Relaxed crystal structures

POBrF2 (Pnma), relaxed in r2SCAN+rVV10:
{"group": "Pnma", "cell": {"a": 8.8, "b": 7.561, "c": 5.578}, "sites": [["P", "4c", 0.2229, 0.25, 0.1476], ["O", "4c", 0.3818, 0.25, 0.0779], ["Br", "4c", 0.0606, 0.25, 0.8623], ["F", "8d", 0.1771, 0.0935, 0.3089]]}

HPOF2 (Pnma), relaxed in r2SCAN+rVV10:
{"group": "Pnma", "cell": {"a": 8.502, "b": 7.053, "c": 4.032}, "sites": [["P", "4c", 0.1141, 0.25, 0.1838], ["O", "4c", 0.458, 0.25, 0.4642], ["H", "4c", 0.2438, 0.25, 0.9754], ["F", "8d", 0.1455, 0.0823, 0.4208]]}

PHF2 (Cmc21), relaxed in r2SCAN+rVV10:
{"group": "Cmc2_1", "cell": {"a": 6.758, "b": 5.949, "c": 5.736}, "sites": [["P", "4a", 0, 0.2689, 0.25], ["H", "4a", 0, 0.1817, 0.4821], ["F", "8b", 0.178, 0.4426, 0.2929]]}

CPNF2 (P21/m), relaxed in r2SCAN+rVV10:
{"group": "P2_1/m", "cell": {"a": 5.425, "b": 7.084, "c": 4.183, "beta": 73.54}, "sites": [["P", "2e", 0.6944, 0.25, 0.3713], ["C", "2e", 0.0299, 0.25, 0.1033], ["N", "2e", 0.2196, 0.25, -0.11], ["F", "4f", 0.7324, 0.0815, 0.6004]]}

P2O2F4 (P21/m), relaxed in PBE+D3:
{"group": "P2_1/m", "cell": {"a": 4.792, "b": 8.368, "c": 7.087, "beta": 111.12}, "sites": [["P", "2e", 0.0463, 0.25, 0.4438], ["P", "2e", 0.3547, 0.25, 0.8921], ["O", "2e", 0.0534, 0.25, 0.6667], ["O", "2e", 0.7489, 0.25, 0.2863], ["F", "4f", 0.228, 0.107, 0.9847], ["F", "4f", 0.2488, 0.1069, 0.4348]]}

P2OSF4 (P21/m), relaxed in r2SCAN+rVV10:
{"group": "P2_1/m", "cell": {"a": 5.097, "b": 7.98, "c": 6.893, "beta": 109.43}, "sites": [["P", "2e", 0.0885, 0.25, 0.4986], ["P", "2e", 0.3892, 0.25, 0.9808], ["S", "2e", 0.9652, 0.25, 0.7499], ["O", "2e", 0.8652, 0.25, 0.301], ["F", "4f", 0.3343, 0.1016, 0.1135], ["F", "4f", 0.2961, 0.1032, 0.5258]]}

P2O2Cl2F2 (P21/m), relaxed in r2SCAN+rVV10:
{"group": "P2_1/m", "cell": {"a": 4.367, "b": 10.086, "c": 7.396, "beta": 112.02}, "sites": [["P", "2e", 0.1393, 0.25, 0.2921], ["P", "2e", 0.3707, 0.25, 0.7164], ["O", "2e", 0.0767, 0.25, 0.4866], ["O", "2e", 0.8447, 0.25, 1.1164], ["Cl", "4f", 0.1849, 0.0925, 0.8164], ["F", "4f", 0.3769, 0.1331, 0.3141]]}

P2O2ClF3 (P21), relaxed in r2SCAN+rVV10:
{"group": "P2_1", "cell": {"a": 4.345, "b": 9.253, "c": 7.128, "beta": 109.92}, "sites": [["P", "2a", 0.1287, 0.25, 0.3572], ["P", "2a", 0.3655, 0.277, 0.7918], ["O", "2a", 0.0813, 0.2874, 0.5593], ["O", "2a", 0.8313, 0.2337, 0.1876], ["Cl", "2a", 0.2028, 0.0871, 0.8717], ["F", "2a", 0.1794, 0.3859, 0.8842], ["F", "2a", 0.3547, 0.1164, 0.406], ["F", "2a", 0.3675, 0.3658, 0.3362]]}

PF3·H2O (P21), relaxed in r2SCAN+rVV10:
{"group": "P2_1", "cell": {"a": 6.942, "b": 4.695, "c": 5.429, "beta": 107.96}, "sites": [["O", "2a", -0.0047, 0, -0.1262], ["H", "2a", -0.1225, -0.001, -0.2776], ["H", "2a", -0.0034, 0.1863, -0.0415], ["P", "2a", 0.3384, -0.0371, 0.7557], ["F", "2a", 0.2681, 0.6398, 0.7241], ["F", "2a", 0.5285, -0.0803, 0.6537], ["F", "2a", 0.1894, 0.0669, 0.4873]]}

(HPOF2)(PF3) (P21/m), relaxed in r2SCAN+rVV10:
{"group": "P2_1/m", "cell": {"a": 4.569, "b": 7.742, "c": 7.283, "beta": 96.06}, "sites": [["P", "2e", 0.0529, 0.25, 0.8112], ["O", "2e", 0.8464, 0.25, 0.9502], ["H", "2e", 0.3535, 0.25, 0.8672], ["F", "4f", 0.0123, 0.0972, 0.6744], ["P", "2e", 0.6415, 0.25, 0.2986], ["F", "4f", 0.462, 0.0972, 0.196], ["F", "2e", 0.4665, 0.25, 0.4769]]}

(HPOF2)(PF3) (P21/m), relaxed in r2SCAN+D4:
{"group": "P2_1/m", "cell": {"a": 4.58, "b": 7.895, "c": 7.384, "beta": 95.52}, "sites": [["P", "2e", 0.0518, 0.25, 0.8075], ["O", "2e", 0.8403, 0.25, 0.9422], ["H", "2e", 0.3495, 0.25, 0.8656], ["F", "4f", 0.0173, 0.1001, 0.6726], ["P", "2e", 0.6437, 0.25, 0.2935], ["F", "4f", 0.463, 0.1002, 0.1951], ["F", "2e", 0.4748, 0.25, 0.4723]]}

(H2POF)(PF3) (P-1), relaxed in r2SCAN+rVV10:
{"group": "P-1", "cell": {"a": 4.63, "b": 6.989, "c": 7.471, "alpha": 101.12, "beta": 90.66, "gamma": 91.31}, "sites": [["H", "2i", 0.1763, 0.0821, 0.2035], ["H", "2i", 0.4752, 0.2982, 0.1018], ["P", "2i", 0.1375, 0.3426, 0.7531], ["P", "2i", 0.4631, 0.1494, 0.2029], ["O", "2i", 0.3125, 0.9991, 0.8391], ["F", "2i", 0.0818, 0.6945, 0.0947], ["F", "2i", 0.0237, 0.4736, 0.2943], ["F", "2i", 0, 0.8112, 0.4078], ["F", "2i", 0.5017, 0.2713, 0.401]]}

(H2POF)(PF3) (P-1), relaxed in r2SCAN+rVV10:
{"group": "P-1", "cell": {"a": 4.538, "b": 7.124, "c": 7.936, "alpha": 104.35, "beta": 96.07, "gamma": 92.17}, "sites": [["H", "2i", 0.1859, 0.1077, 0.1529], ["H", "2i", 0.8863, 0.1319, 0.6101], ["P", "2i", 0.1058, 0.272, 0.7216], ["P", "2i", 0.4766, 0.1855, 0.2008], ["O", "2i", 0.2803, 0.9436, 0.8258], ["F", "2i", 0.0456, 0.7181, 0.1041], ["F", "2i", 0.0382, 0.5428, 0.326], ["F", "2i", 0.5038, 0.6465, 0.888], ["F", "2i", 0.4781, 0.2974, 0.3943]]}

(H2POF)(PF3) (P-1), relaxed in r2SCAN+rVV10:
{"group": "P-1", "cell": {"a": 4.528, "b": 7.12, "c": 7.658, "alpha": 86.42, "beta": 91.57, "gamma": 94.93}, "sites": [["H", "2i", 0.1589, 0.0616, 0.1562], ["H", "2i", 0.9243, 0.2394, 0.6256], ["P", "2i", 0.1356, 0.362, 0.7164], ["P", "2i", 0.451, 0.1174, 0.2009], ["O", "2i", 0.3193, 0.0098, 0.8245], ["F", "2i", 0.0024, 0.6884, 0.0952], ["F", "2i", 0.0336, 0.4496, 0.3265], ["F", "2i", 0.4902, 0.6856, 0.8912], ["F", "2i", 0.4334, 0.169, 0.3934]]}

(H2POF)(PF3) (P2), relaxed in r2SCAN+rVV10:
{"group": "P2", "cell": {"a": 6.856, "b": 4.564, "c": 8.701, "beta": 82.61}, "sites": [["P", "1a", 0, 0, 0], ["P", "1c", 0.5, 0.4785, 0], ["O", "2e", 0.1658, 0.1505, 0.0604], ["F", "2e", 0.9113, 0.7738, 0.126], ["H", "2e", 0.336, 0.6594, 0.0275], ["H", "2e", 0.5161, 0.3074, 0.1293], ["P", "2e", 0.2193, -0.0062, 0.3757], ["F", "2e", 0.2687, 0.3335, 0.375], ["F", "2e", 0.2904, -0.0748, 0.537], ["F", "2e", 0.4169, -0.1047, 0.2727]]}

(PH4)(PO2F2) (Cmme), relaxed in r2SCAN+rVV10:
{"group": "Cmme", "cell": {"a": 8.135, "b": 12.136, "c": 4.178}, "sites": [["P", "4a", 0.25, 0, 0], ["P", "4g", 0, 0.25, 0.4932], ["O", "8m", 0, 0.1409, 0.3342], ["F", "8n", 0.1445, 0.25, 0.7438], ["H", "16o", 0.3481, 0.0657, 0.1948]]}

(H2POF)(PF3) (C2), relaxed in r2SCAN+rVV10:
{"group": "C2", "cell": {"a": 14.857, "b": 4.631, "c": 6.833, "beta": 81.24}, "sites": [["P", "2a", 0, 0.055, 0], ["P", "2b", 0, 0.5, 0.5], ["O", "4c", 0.0401, 0.2019, 0.1588], ["F", "4c", 0.0723, 0.8316, 0.8998], ["H", "4c", 0.0124, 0.6777, 0.3343], ["H", "4c", 0.0767, 0.3321, 0.5049], ["P", "4c", 0.2209, 0.9893, 0.2174], ["F", "4c", 0.225, 0.319, 0.2747], ["F", "4c", 0.3143, 0.8975, 0.2831], ["F", "4c", 0.1588, 0.8919, 0.417]]}

(PH4)(PHF2)2(PO2F2) (C2), relaxed in r2SCAN+rVV10:
{"group": "C2", "cell": {"a": 14.381, "b": 4.696, "c": 6.715, "beta": 80.14}, "sites": [["P", "2a", 0, 0.05, 0], ["P", "2b", 0, 0.4755, 0.5], ["O", "4c", 0.0487, 0.1953, 0.1488], ["F", "4c", 0.0716, 0.8307, 0.8829], ["H", "4c", 0.014, 0.6493, 0.3307], ["H", "4c", 0.0789, 0.3084, 0.5049], ["P", "4c", 0.2213, 0.9627, 0.2091], ["H", "4c", 0.2251, 0.259, 0.2547], ["F", "4c", 0.3195, 0.8806, 0.276], ["F", "4c", 0.1569, 0.8764, 0.4219]]}
